Relaxed surfaces of Ir2B3 (P63/mmc)

Miller indices refer to the conventional cell with roughly a = 3.1 Å, c = 12.2 Å. A slab's termination, or an adsorbate's site, needn't be the most stable one. Unless it was free, the lattice is the bulk crystal's, which may come from another functional.

A (10-12) slab (30 B and 20 Ir atoms), relaxed in r2SCAN with the first 19 atoms held:
50
Lattice="3.1108 0 0 0 13.2595 0 0 0 26.4105" pbc="T T F"
B 1.555 3.414 11.045
Ir 1.555 7.708 10.989
B 0 2.182 11.48
Ir 0 11.148 11.536
B 1.555 9.679 11.866
B 1.555 5.748 12.083
Ir 0 4.153 12.357
Ir 0 0.348 12.63
B 1.555 12.013 12.904
B 1.555 8.082 13.121
B 0 2.319 13.507
Ir 0 6.613 13.451
B 1.555 1.087 13.942
Ir 1.555 10.053 13.998
B 0 8.584 14.327
B 0 4.653 14.545
Ir 1.555 3.058 14.818
Ir 1.555 12.513 15.092
B 0 10.918 15.365
B 1.555 7.495 7.463
Ir 0 6.277 7.739
B 1.555 0.687 7.984
Ir 0 2.233 7.951
B 1.555 10.303 8.344
B 0 4.274 8.512
Ir 0 8.895 8.462
B 1.555 3.259 9
Ir 1.555 12.257 9.155
B 0 10.816 9.31
B 0 6.835 9.708
Ir 1.555 5.208 9.924
Ir 1.555 1.435 10.227
B 0 13.093 10.463
B 0 9.185 10.606
B 0 7.016 15.589
B 1.555 1.223 15.933
Ir 1.555 5.539 15.855
B 0 0.058 16.4
Ir 0 9.01 16.403
B 1.555 7.533 16.634
B 1.555 3.609 17.011
Ir 0 2.052 17.158
Ir 0 11.455 17.476
B 1.555 10.141 17.864
Ir 0 4.66 18.241
B 0 0.259 18.461
Ir 1.555 8.076 18.611
B 1.555 0.177 18.71
B 1.555 5.933 18.724
B 0 6.722 18.928

A (10-11) slab (30 B and 20 Ir atoms), relaxed in r2SCAN with the first 20 atoms held:
50
Lattice="3.1108 0 0 1.5554 12.4113 0 0 0 27.499" pbc="T T F"
B 1.555 5.012 11.311
B 3.111 1.397 11.427
B 1.555 7.505 11.865
B 3.111 3.891 11.981
Ir 3.111 5.996 12.45
B 1.555 9.999 12.42
Ir 1.555 12.104 12.888
Ir 3.111 8.625 13.034
Ir 3.111 2.322 13.472
B 3.111 10.73 13.502
B 3.111 4.427 13.941
B 1.555 0.812 14.057
B 3.111 6.921 14.495
B 1.555 3.306 14.611
B 3.111 9.414 15.05
Ir 1.555 5.411 15.079
Ir 3.111 11.519 15.518
Ir 1.555 8.04 15.664
Ir 1.555 1.737 16.102
B 1.555 10.145 16.132
B 1.556 11.015 7.502
B 3.111 11.822 7.527
Ir 3.111 0.743 7.752
Ir 3.111 9.725 8.065
Ir 3.111 3.427 8.383
B 1.556 1.948 8.805
B 3.111 5.456 8.847
B 3.111 7.878 9.125
B 1.556 4.497 9.29
Ir 1.555 6.568 9.828
B 3.111 10.589 9.927
Ir 1.556 0.279 10.299
Ir 1.556 9.168 10.437
Ir 1.555 2.924 10.862
B 1.556 11.297 10.864
B 1.555 3.826 16.546
B 3.111 0.233 16.651
B 1.555 6.396 17.11
B 3.111 2.763 17.209
Ir 3.111 4.859 17.611
B 1.555 8.855 17.786
Ir 3.11 7.466 18.225
Ir 1.555 10.959 18.164
B 3.11 9.543 18.614
Ir 3.11 1.17 18.709
B 3.11 12.177 19.048
B 3.11 3.259 19.243
B 1.555 2.423 19.675
B 3.11 6.001 19.675
Ir 1.555 4.478 19.979

A (20-21) slab (48 B and 32 Ir atoms), relaxed in r2SCAN with the first 30 atoms held:
80
Lattice="3.1108 0 0 1.5554 24.38 0 0 0 25.4918" pbc="T T F"
B 1.555 12.016 10.835
B 3.111 20.675 10.894
B 1.555 14.555 11.117
B 3.111 23.214 11.176
Ir 1.555 0.978 11.415
B 1.555 17.094 11.399
Ir 1.555 19.238 11.638
Ir 1.555 3.654 11.712
Ir 1.555 21.914 11.935
B 1.555 5.797 11.951
B 1.555 8.336 12.233
B 1.555 24.057 12.174
B 3.111 2.216 12.456
B 1.555 10.875 12.515
B 3.111 4.755 12.738
Ir 1.555 13.019 12.753
Ir 3.111 6.899 12.977
Ir 1.555 15.695 13.051
Ir 3.111 9.575 13.274
B 1.555 17.838 13.289
B 3.111 11.719 13.512
B 1.555 20.377 13.572
B 3.111 14.258 13.795
B 1.555 22.916 13.854
Ir 3.111 0.68 14.092
B 3.111 16.796 14.077
Ir 3.111 18.94 14.315
Ir 3.111 3.356 14.39
B 3.111 5.5 14.628
Ir 3.111 21.616 14.613
B 1.555 11.347 7.526
B 3.111 12.149 7.455
Ir 1.555 13.503 7.548
Ir 1.555 16.242 7.885
B 1.555 18.301 8.09
Ir 3.111 10.127 8.223
B 3.111 14.817 8.456
B 1.555 20.928 8.457
B 3.111 17.419 8.665
B 1.555 23.558 8.661
Ir 3.111 1.226 8.899
Ir 3.111 19.536 8.952
Ir 3.111 3.973 9.186
Ir 3.111 22.176 9.243
B 3.111 6.038 9.446
B 3.111 8.385 9.445
B 3.111 24.304 9.438
B 1.555 2.533 9.697
B 1.555 5.099 10.015
B 3.111 11.195 9.98
Ir 3.111 13.325 10.114
Ir 1.555 7.207 10.331
Ir 3.111 16.014 10.395
Ir 1.555 9.853 10.635
B 3.111 18.13 10.63
B 3.111 23.744 14.819
B 3.111 8.095 14.891
B 1.555 1.975 15.088
B 3.111 10.59 15.284
B 1.555 4.497 15.388
Ir 3.111 12.718 15.449
Ir 1.555 6.626 15.573
Ir 3.111 15.363 15.741
Ir 1.555 9.279 15.896
B 3.111 17.484 16.012
B 1.555 11.378 16.062
B 1.555 13.978 16.236
B 3.111 20.084 16.329
B 1.555 16.585 16.609
B 3.111 22.697 16.583
Ir 1.555 0.451 16.723
Ir 1.555 18.638 16.827
Ir 1.555 3.099 17.069
Ir 1.555 21.396 17.121
B 1.555 23.456 17.335
B 1.555 5.225 17.372
B 3.111 1.7 17.517
B 1.555 7.991 17.5
B 3.111 4.435 17.89
Ir 3.111 6.515 17.974

A (10-13) slab (120 B and 80 Ir atoms), relaxed in r2SCAN with the first 80 atoms held:
200
Lattice="12.4434 0 0 1.5554 14.5638 0 0 0 25.7463" pbc="T T F"
Ir 1.555 3.947 10.819
Ir 4.666 3.947 10.819
Ir 7.777 3.947 10.819
Ir 10.888 3.947 10.819
B 3.111 5.565 10.819
B 6.222 5.565 10.819
B 9.333 5.565 10.819
B 12.443 5.565 10.819
Ir 1.555 10.98 11.192
Ir 4.666 10.98 11.192
Ir 7.777 10.98 11.192
Ir 10.888 10.98 11.192
B 3.111 9.476 11.269
B 6.222 9.476 11.269
B 9.333 9.476 11.269
B 12.443 9.476 11.269
B 1.555 1.945 11.642
B 4.666 1.945 11.642
B 7.777 1.945 11.642
B 10.888 1.945 11.642
B 3.111 0.658 11.863
B 6.222 0.658 11.863
B 9.333 0.658 11.863
B 12.443 0.658 11.863
B 3.111 7.69 12.236
B 6.222 7.69 12.236
B 9.333 7.69 12.236
B 12.443 7.69 12.236
Ir 1.555 6.187 12.313
Ir 4.666 6.187 12.313
Ir 7.777 6.187 12.313
Ir 10.888 6.187 12.313
B 3.111 11.601 12.686
B 6.222 11.601 12.686
B 9.333 11.601 12.686
B 12.443 11.601 12.686
Ir 1.555 13.22 12.687
Ir 4.666 13.22 12.687
Ir 7.777 13.22 12.687
Ir 10.888 13.22 12.687
Ir 3.111 2.452 13.06
Ir 6.222 2.452 13.06
Ir 9.333 2.452 13.06
Ir 12.443 2.452 13.06
B 1.555 4.07 13.06
B 4.666 4.07 13.06
B 7.777 4.07 13.06
B 10.888 4.07 13.06
Ir 3.111 9.485 13.433
Ir 6.222 9.485 13.433
Ir 9.333 9.485 13.433
Ir 12.443 9.485 13.433
B 1.555 7.981 13.51
B 4.666 7.981 13.51
B 7.777 7.981 13.51
B 10.888 7.981 13.51
B 3.111 0.45 13.883
B 6.222 0.45 13.883
B 9.333 0.45 13.883
B 12.443 0.45 13.883
B 3.111 13.726 14.104
B 6.222 13.726 14.104
B 9.333 13.726 14.104
B 12.443 13.726 14.104
B 1.555 6.195 14.478
B 4.666 6.195 14.478
B 7.777 6.195 14.478
B 10.888 6.195 14.478
Ir 3.111 4.692 14.554
Ir 6.222 4.692 14.554
Ir 9.333 4.692 14.554
Ir 12.443 4.692 14.554
B 1.555 10.106 14.928
B 4.666 10.106 14.928
B 7.777 10.106 14.928
B 10.888 10.106 14.928
Ir 3.111 11.725 14.928
Ir 6.222 11.725 14.928
Ir 9.333 11.725 14.928
Ir 12.443 11.725 14.928
B 1.071 3.382 7.201
B 11.941 3.513 7.469
B 2.668 3.436 7.644
B 10.027 3.487 7.644
B 10.939 4.936 7.574
B 6.243 10.319 7.995
B 9.272 10.306 7.954
B 3.081 10.469 7.986
B 12.405 10.467 7.993
B 4.713 11.132 8
B 10.778 11.119 7.961
Ir 7.76 8.906 8.113
Ir 10.907 8.95 8.085
Ir 4.617 9.002 8.073
Ir 1.531 9.132 8.111
B 3.135 14.379 8.19
B 6.134 14.36 8.157
B 12.626 14.387 8.183
B 10.956 6.669 8.293
B 7.82 13.731 8.329
Ir 12.506 1.425 8.359
Ir 3.102 1.462 8.358
Ir 9.631 1.603 8.354
B 7.727 6.724 8.379
Ir 6.135 1.314 8.502
B 4.638 6.766 8.46
B 1.612 6.942 8.49
Ir 9.266 5.35 8.667
Ir 12.644 5.342 8.674
Ir 3.102 5.388 8.66
Ir 6.175 5.402 8.736
B 1.512 11.283 8.847
Ir 9.239 12.345 8.928
Ir 3.384 12.449 8.919
Ir 12.1 12.499 8.856
B 7.76 10.85 8.964
Ir 6.199 12.377 8.978
B 6.26 3.31 9.332
B 9.286 3.344 9.423
B 12.482 3.295 9.421
B 3.148 3.363 9.38
B 7.84 2.135 9.495
B 4.652 2.152 9.648
B 1.572 2.092 9.721
B 11.007 2.074 9.769
B 1.511 12.737 9.949
Ir 9.338 7.636 10.112
Ir 12.461 7.642 10.089
Ir 3.104 7.657 10.1
Ir 6.169 7.68 10.121
B 1.55 9.141 10.142
B 10.888 9.134 10.12
B 4.645 9.166 10.11
B 7.771 9.098 10.159
Ir 7.828 0.135 10.442
B 10.789 13.014 10.422
Ir 1.515 0.07 10.501
Ir 4.616 0.094 10.492
Ir 10.925 0.055 10.513
B 4.682 13.03 10.479
B 7.795 13.152 10.5
Ir 4.691 1.031 15.229
Ir 7.761 1.02 15.246
Ir 1.564 1.019 15.262
Ir 10.871 1.006 15.288
B 3.073 2.647 15.277
B 9.42 2.637 15.316
B 12.436 2.555 15.256
B 3.129 6.518 15.629
B 6.228 6.534 15.599
B 9.327 6.508 15.636
B 12.447 6.596 15.592
Ir 1.614 8.033 15.629
Ir 4.677 7.992 15.638
Ir 7.783 7.994 15.635
Ir 10.839 8.025 15.632
B 6.267 2.95 15.78
B 3.155 13.536 16.102
B 6.215 13.493 16.108
B 9.244 13.539 16.095
B 12.401 13.596 16.085
B 1.565 12.344 16.303
B 10.848 12.307 16.29
B 4.703 12.375 16.437
B 7.742 12.378 16.423
Ir 1.552 3.31 16.779
Ir 4.398 3.267 16.803
Ir 10.983 3.337 16.813
B 12.457 4.86 16.787
Ir 8.122 3.185 16.882
B 6.269 4.422 16.899
Ir 4.719 10.273 17.004
Ir 7.747 10.279 17.003
Ir 1.646 10.328 17.093
Ir 10.804 10.307 17.099
B 6.238 8.842 17.265
B 3.165 8.916 17.321
B 9.288 8.887 17.301
Ir 1.601 14.173 17.344
Ir 4.691 14.364 17.297
B 12.377 1.886 17.376
Ir 10.773 14.045 17.352
Ir 7.71 14.388 17.35
B 1.579 1.284 17.606
B 4.66 1.381 17.572
B 7.457 1.4 17.572
Ir 6.251 6.565 17.629
Ir 12.46 6.839 17.634
B 12.456 9.093 17.59
B 3.05 4.568 17.729
B 1.519 5.388 17.749
Ir 3.142 6.701 17.669
Ir 9.332 6.678 17.676
B 9.46 4.533 17.804
B 4.686 5.243 17.752
B 7.811 5.21 17.761
B 10.973 5.375 17.791
B 11.444 12.249 18.087
B 13.434 12.284 18.069
B 12.455 10.927 18.267

A (10-12) slab (90 B and 60 Ir atoms), relaxed in r2SCAN:
150
Lattice="9.3325 0 0 3.1108 13.2595 0 0 0 26.3543" pbc="T T F"
Ir 4.771 9.891 7.519
Ir 7.501 9.96 7.452
B 3.559 11.525 7.457
B 6.089 11.554 7.54
Ir 11.16 10.075 7.613
B 7.975 11.954 7.588
B 7.734 1.343 7.709
B 6.245 2.308 7.809
B 6.195 8.338 7.816
B 4.719 1.526 7.915
B 9.347 1.9 7.887
B 3.094 2.078 7.902
B 10.901 8.126 7.969
B 9.352 9.019 8.069
Ir 1.522 3.252 8.192
Ir 7.911 3.423 8.202
B 7.839 8.039 8.159
Ir 4.579 3.553 8.269
Ir 6.174 0.056 8.409
B 4.725 7.672 8.372
B 3.198 8.877 8.532
Ir 12.107 13.055 8.453
Ir 3.398 0.039 8.565
B 1.466 1.082 8.708
B 7.819 5.427 8.892
B 4.715 5.776 9.049
Ir 2.873 6.864 9.021
Ir 9.406 6.95 9.013
B 1.554 5.106 9.26
Ir 6.453 6.998 9.482
Ir 9.323 10.726 9.602
B 4.644 12.796 9.619
Ir 6.196 10.925 9.817
Ir 3.18 10.666 9.857
B 10.787 12.289 9.877
B 7.885 12.407 9.923
B 4.67 2.989 10.239
B 7.797 2.953 10.191
B 1.588 3.211 10.246
Ir 6.273 4.418 10.341
Ir 3.264 4.647 10.545
Ir 9.22 4.621 10.501
B 9.383 8.648 10.494
B 6.335 8.915 10.472
B 3.13 8.555 10.616
B 7.808 9.941 10.88
B 10.865 9.877 10.937
Ir 4.5 1.036 11.033
Ir 7.926 1.003 10.951
B 4.738 9.884 11.003
Ir 1.561 1.14 11.075
B 9.355 6.813 11.195
B 6.225 2.371 11.314
B 3.108 2.633 11.283
B 9.337 2.608 11.258
B 3.14 6.851 11.294
B 6.233 6.018 11.733
Ir 4.954 7.944 11.747
Ir 7.765 8.068 11.884
Ir 4.622 11.773 12.027
Ir 7.934 11.778 11.963
Ir 10.859 11.795 11.986
Ir 10.822 8.039 12.061
B 6.237 0.584 12.151
B 9.335 0.064 12.303
B 6.219 4.265 12.527
B 6.296 13.074 12.48
B 3.11 4.033 12.607
B 9.327 4.027 12.597
Ir 1.546 5.414 12.787
Ir 4.506 5.599 12.938
Ir 7.933 5.607 12.945
B 4.598 9.714 12.978
B 7.802 9.91 12.976
B 10.86 9.936 12.977
B 3.077 11.027 13.33
B 9.351 11.001 13.33
B 6.281 11.223 13.328
Ir 3.262 2.079 13.368
Ir 9.167 2.071 13.361
Ir 6.222 2.264 13.52
B 4.658 3.645 13.699
B 7.774 3.651 13.709
B 1.549 3.413 13.78
B 4.583 7.863 13.827
B 7.765 7.614 14.004
B 10.863 7.094 14.155
Ir 9.39 12.898 14.245
Ir 9.353 9.143 14.321
Ir 2.945 9.16 14.343
Ir 6.256 9.165 14.279
Ir 3.114 12.869 14.422
B 1.534 1.66 14.574
Ir 5.925 12.993 14.56
B 4.628 0.827 15.012
B 4.66 5.045 15.023
B 7.763 5.07 15.048
B 1.543 5.307 14.993
B 7.746 0.865 15.111
Ir 6.207 6.538 15.231
Ir 3.268 6.642 15.273
B 6.141 11.054 15.303
Ir 9.175 6.675 15.356
B 3.07 10.997 15.426
B 9.347 11.06 15.369
B 7.749 12.382 15.69
Ir 4.504 3.031 15.761
Ir 7.88 3.056 15.806
B 4.544 12.022 15.835
B 10.829 12.29 15.813
Ir 1.495 3.26 15.966
B 6.18 4.466 16.06
B 3.098 4.689 16.067
B 9.304 4.725 16.115
B 2.994 8.53 16.383
B 9.424 8.648 16.43
Ir 7.698 10.272 16.45
Ir 4.683 10.013 16.489
B 6.235 8.141 16.687
Ir 10.888 10.211 16.705
Ir 1.315 0.68 16.824
B 6.214 2.572 17.047
Ir 7.694 0.728 17.294
Ir 4.895 0.814 17.285
B 3.053 1.901 17.257
B 9.281 2.251 17.415
B 6.302 6.596 17.598
Ir 4.37 7.639 17.741
B 7.681 12.06 17.774
B 3.043 0.006 17.935
Ir 10.926 7.622 17.898
Ir 8.105 7.882 17.854
Ir 3.189 4.125 18.038
Ir 9.19 4.255 18.105
Ir 6.246 4.426 18.114
B 3.04 12.898 18.148
B 10.859 11.918 18.237
B 9.31 12.811 18.338
B 4.674 5.6 18.404
B 7.754 5.778 18.419
B 3.049 6.152 18.391
B 1.523 5.37 18.498
B 4.684 12.599 18.491
B 9.366 6.335 18.597
B 2.904 8.983 18.718
Ir 9.051 10.862 18.694
B 4.789 9.384 18.767
B 7.32 9.413 18.85
Ir 6.108 11.046 18.787
Ir 3.378 10.977 18.855
